Relaxed surfaces of Os3Ge7 (Im-3m)

Miller indices refer to the conventional cell with roughly a = 8.7 Å. A slab's termination, or an adsorbate's site, needn't be the most stable one. Unless it was free, the lattice is the bulk crystal's, which may come from another functional.

A (111) slab (70 Ge and 30 Os atoms), relaxed in r2SCAN:
100
Lattice="12.343 0 0 6.1715 10.6893 0 0 0 26.774" pbc="T T F"
Ge 0 0 7.347
Os 2.23 1.288 8.006
Os 10.113 1.288 8.006
Ge 12.343 4.96 8.021
Os 6.171 8.114 8.006
Ge 10.467 8.209 8.021
Ge 14.219 8.209 8.021
Ge 4.556 0.749 8.398
Ge 7.787 0.749 8.398
Ge 2.927 3.572 8.398
Ge 9.416 3.572 8.398
Ge 4.542 6.369 8.398
Ge 7.801 6.369 8.398
Ge 12.343 2.353 8.716
Ge 8.209 9.513 8.716
Ge 16.477 9.513 8.716
Os 10.262 5.925 8.832
Os 14.424 5.925 8.832
Os 12.343 9.529 8.832
Ge 12.343 7.126 9.634
Ge 6.171 3.563 9.84
Os 6.171 1.135 10.389
Ge 2.055 1.187 10.433
Ge 10.288 1.187 10.433
Os 4.069 4.777 10.389
Os 8.274 4.777 10.389
Ge 6.171 8.316 10.433
Ge 10.799 4.461 10.871
Ge 13.887 4.461 10.871
Ge 9.263 7.122 10.871
Ge 15.423 7.122 10.871
Ge 10.807 9.796 10.871
Ge 13.879 9.796 10.871
Os 12.343 2.408 11.267
Os 8.257 9.485 11.267
Os 16.429 9.485 11.267
Ge 4.187 2.417 11.358
Ge 8.156 2.417 11.358
Ge 6.171 5.855 11.358
Ge 0 0 11.734
Ge 12.343 7.126 12.236
Os 12.343 4.677 12.896
Os 10.222 8.351 12.896
Os 14.464 8.351 12.896
Ge 6.171 1.234 12.95
Ge 4.155 4.728 12.95
Ge 8.188 4.728 12.95
Ge 3.062 0 13.387
Ge 9.281 0 13.387
Ge 1.531 2.652 13.387
Ge 10.812 2.652 13.387
Ge 4.64 8.037 13.387
Ge 7.703 8.037 13.387
Ge 10.326 5.962 13.824
Ge 14.36 5.962 13.824
Ge 12.343 9.455 13.824
Os 4.05 2.338 13.878
Os 8.293 2.338 13.878
Os 6.171 6.012 13.878
Ge 6.171 3.563 14.538
Ge 0 0 15.04
Ge 12.343 4.835 15.416
Ge 10.358 8.272 15.416
Ge 14.327 8.272 15.416
Os 2.085 1.204 15.507
Os 10.258 1.204 15.507
Os 6.171 8.281 15.507
Ge 4.635 0.893 15.903
Ge 7.708 0.893 15.903
Ge 3.091 3.568 15.903
Ge 9.252 3.568 15.903
Ge 4.627 6.228 15.903
Ge 7.715 6.228 15.903
Ge 12.343 2.373 16.341
Ge 8.227 9.503 16.341
Ge 16.459 9.503 16.341
Os 10.24 5.912 16.385
Os 14.446 5.912 16.385
Os 12.343 9.554 16.385
Ge 12.343 7.126 16.934
Ge 6.171 3.563 17.14
Os 6.171 1.16 17.941
Os 4.091 4.765 17.941
Os 8.252 4.765 17.941
Ge 2.038 1.177 18.058
Ge 10.305 1.177 18.058
Ge 6.171 8.336 18.058
Ge 10.713 4.32 18.376
Ge 13.973 4.32 18.376
Ge 9.098 7.118 18.376
Ge 15.588 7.118 18.376
Ge 10.728 9.941 18.376
Ge 13.958 9.941 18.376
Ge 4.296 2.48 18.753
Ge 8.047 2.48 18.753
Os 12.343 2.575 18.768
Ge 6.171 5.729 18.753
Os 8.402 9.402 18.768
Os 16.284 9.402 18.768
Ge 0 0 19.427

A (211) slab (42 Ge and 18 Os atoms), relaxed in r2SCAN:
60
Lattice="7.5585 0 0 0 12.343 0 0 0 25.0693" pbc="T T F"
Ge 3.159 0.108 7.315
Ge 0.879 9.777 7.604
Ge 3.854 4.601 8.121
Ge 3.876 7.898 8.186
Os 5.637 6.232 8.415
Os 3.386 10.363 8.441
Os 3.375 2.181 8.489
Ge 5.854 10.54 8.452
Ge 5.78 1.977 8.551
Ge 0.683 6.224 8.626
Ge 1.091 1.687 9.291
Os 1.761 4.099 9.518
Ge 6.728 4.189 9.53
Os 1.734 8.346 9.533
Ge 6.706 8.237 9.584
Ge 4.21 0.069 9.724
Os 6.77 0.086 9.713
Ge 1.362 10.929 9.913
Ge 2.408 6.21 10.738
Ge 3.784 3.091 10.801
Ge 5.127 6.174 10.806
Ge 3.761 9.284 10.759
Ge 6.348 1.575 11.692
Ge 6.269 10.772 11.65
Os 5.853 4.069 11.943
Ge 0.841 4.163 11.866
Ge 0.837 8.22 11.907
Os 0.77 12.328 11.928
Os 5.854 8.277 11.971
Ge 3.272 0.001 12.07
Ge 6.806 6.17 12.999
Os 4.225 2.103 13.127
Os 1.749 6.187 13.141
Os 4.224 10.238 13.099
Ge 1.678 2.009 13.204
Ge 1.682 10.295 13.163
Ge 3.73 4.596 13.378
Ge 3.809 7.743 13.419
Ge 6.294 3.081 14.268
Ge 6.317 9.231 14.311
Ge 0.112 12.304 14.331
Ge 4.951 12.34 14.263
Ge 1.158 7.585 15.157
Ge 5.868 6.102 15.346
Os 3.308 6.086 15.356
Ge 3.35 1.982 15.54
Os 0.785 10.168 15.536
Ge 3.372 10.278 15.486
Os 0.758 2.072 15.551
Ge 1.429 4.485 15.779
Ge 1.837 12.29 16.443
Ge 4.298 4.194 16.518
Os 6.703 3.991 16.581
Ge 4.224 7.975 16.617
Os 6.692 8.151 16.628
Os 4.441 12.283 16.654
Ge 6.224 1.571 16.948
Ge 6.202 10.616 16.884
Ge 1.641 8.738 17.465
Ge 6.919 6.064 17.754

A (110) slab (56 Ge and 24 Os atoms), relaxed in r2SCAN:
80
Lattice="8.7278 0 0 0 12.343 0 0 0 26.723" pbc="T T F"
Ge 6.546 3.086 7.373
Ge 6.546 9.257 7.373
Ge 3.166 0 8.337
Os 4.545 2.188 8.256
Os 8.547 3.984 8.256
Ge 1.198 6.171 8.337
Os 8.547 8.359 8.256
Os 4.545 10.155 8.256
Ge 5.772 0 8.393
Ge 7.32 6.171 8.393
Ge 0.064 1.655 8.922
Ge 4.3 4.516 8.922
Ge 4.3 7.827 8.922
Ge 0.064 10.688 8.922
Os 1.446 0 10.245
Os 2.918 6.171 10.245
Os 7.383 0 10.255
Ge 2.99 2.027 10.277
Ge 1.374 4.144 10.277
Os 5.709 6.171 10.255
Ge 1.374 8.199 10.277
Ge 2.99 10.316 10.277
Ge 5.829 2.005 10.372
Ge 7.263 4.166 10.372
Ge 7.263 8.177 10.372
Ge 5.829 10.338 10.372
Ge 0.045 1.51 11.827
Ge 4.319 4.661 11.827
Ge 4.319 7.682 11.827
Ge 0.045 10.833 11.827
Ge 2.974 0 12.261
Ge 5.808 0 12.315
Ge 1.389 6.171 12.261
Ge 7.284 6.171 12.315
Os 4.363 2.106 12.399
Os 0.001 4.065 12.399
Os 0.001 8.278 12.399
Os 4.363 10.237 12.399
Ge 2.182 3.086 13.336
Ge 2.182 9.257 13.336
Ge 6.546 3.086 13.387
Ge 6.546 9.257 13.387
Os -0.001 2.106 14.324
Os 4.364 4.065 14.324
Os 4.364 8.278 14.324
Os -0.001 10.237 14.324
Ge 1.444 0 14.408
Ge 2.92 6.171 14.408
Ge 7.338 0 14.462
Ge 5.753 6.171 14.462
Ge 4.409 1.51 14.896
Ge 8.683 4.661 14.896
Ge 8.683 7.682 14.896
Ge 4.409 10.833 14.896
Ge 1.465 2.005 16.351
Ge 7.353 2.027 16.446
Ge 5.738 4.144 16.446
Ge 2.899 4.166 16.351
Ge 2.899 8.177 16.351
Ge 5.738 8.199 16.446
Ge 1.465 10.338 16.351
Ge 7.353 10.316 16.446
Os 3.019 0 16.468
Os 5.81 0 16.478
Os 1.345 6.171 16.468
Os 7.282 6.171 16.478
Ge 4.428 1.655 17.801
Ge 8.664 4.516 17.801
Ge 8.664 7.827 17.801
Ge 4.428 10.688 17.801
Ge 1.408 0 18.33
Ge 2.956 6.171 18.33
Ge 7.53 0 18.386
Ge 5.562 6.171 18.386
Os 0.181 2.188 18.467
Os 4.183 3.984 18.467
Os 4.183 8.359 18.467
Os 0.181 10.155 18.467
Ge 2.182 3.086 19.35
Ge 2.182 9.257 19.35

A (321) slab (70 Ge and 30 Os atoms), relaxed in r2SCAN:
100
Lattice="7.5585 0 0 -2.5195 18.8542 0 0 0 27.2093" pbc="T T F"
Ge -1.68 14.832 7.715
Ge 5.958 11.175 7.922
Os 3.404 11.406 7.869
Ge 1.424 12.914 7.895
Ge 0.616 17.583 7.931
Ge 6.223 6.468 8.555
Os -0.815 8.781 8.618
Os 0.904 15.318 8.642
Ge 3.337 15.586 8.613
Ge 4.285 9.243 8.699
Os -0.688 13.125 9.343
Ge 4.391 12.894 9.45
Ge 5.783 0.359 9.48
Os 3.379 0.552 9.466
Ge 3.839 2.988 9.514
Ge 1.191 7.903 9.653
Os 5.641 4.616 9.969
Ge -0.028 10.748 10.099
Ge 2.566 10.829 10.116
Ge -1.428 18.772 10.142
Ge -1.101 15.622 10.178
Os 4.272 17.131 10.239
Ge 0.65 4.461 10.306
Ge 3.772 6.101 10.319
Ge 1.709 17.1 10.282
Ge 1.325 13.816 10.709
Os 1.734 2.243 10.81
Ge 6.69 2.35 10.847
Os 3.32 8.508 10.866
Ge 5.857 8.585 10.93
Os 1.659 6.337 11.603
Ge 6.655 6.28 11.713
Ge -1.599 12.55 11.663
Os 3.393 12.624 11.695
Ge 3.777 1.001 11.901
Ge 3.807 15.135 11.851
Ge 5.036 4.031 12.429
Ge 2.421 4.06 12.444
Ge 1.275 8.75 12.438
Ge 4.239 10.346 12.381
Os -1.715 16.608 12.408
Os -0.78 10.318 12.495
Ge 3.854 18.202 12.484
Ge 0.809 16.58 12.588
Ge 3.705 7.104 13.022
Ge 1.309 11.784 13.013
Ge 0.817 1.876 13.133
Os 5.837 1.751 13.2
Os 1.78 14.333 13.179
Ge -0.776 14.397 13.269
Ge 0.776 5.803 13.94
Os 5.778 5.868 14.031
Os 1.721 18.45 14.01
Ge -0.817 18.325 14.076
Ge 6.249 8.417 14.197
Ge 3.854 13.097 14.187
Ge 6.75 3.621 14.621
Ge 3.704 1.999 14.726
Os 0.78 9.883 14.714
Os 1.715 3.593 14.801
Ge 3.319 9.855 14.829
Ge -1.275 11.451 14.771
Ge 5.137 16.141 14.765
Ge 2.522 16.17 14.78
Ge 6.301 0.346 15.308
Ge 3.752 5.066 15.358
Os 4.165 7.577 15.514
Ge 1.599 7.651 15.546
Ge 0.903 13.921 15.497
Os -1.659 13.864 15.606
Ge 1.701 11.616 16.279
Os 4.238 11.693 16.343
Ge 0.869 17.85 16.363
Os -1.734 17.958 16.399
Ge 6.234 6.385 16.501
Ge 5.85 3.101 16.927
Ge 3.786 14.1 16.89
Ge -0.65 15.74 16.903
Os 3.286 3.07 16.971
Ge 1.101 4.579 17.031
Ge 1.428 1.429 17.067
Ge 4.993 9.372 17.093
Ge 0.028 9.453 17.11
Os 1.917 15.584 17.24
Ge -1.191 12.298 17.557
Os 6.699 0.795 17.743
Ge 4.295 0.988 17.729
Ge 3.72 17.213 17.695
Ge 3.167 7.307 17.759
Os 0.688 7.076 17.866
Ge 3.273 10.958 18.511
Ge 4.221 4.615 18.596
Os 6.654 4.883 18.567
Os 0.815 11.42 18.591
Ge 1.335 13.733 18.654
Ge 6.942 2.617 19.278
Ge 6.135 7.287 19.315
Os 4.155 8.795 19.34
Ge 1.601 9.026 19.287
Ge 1.68 5.369 19.494
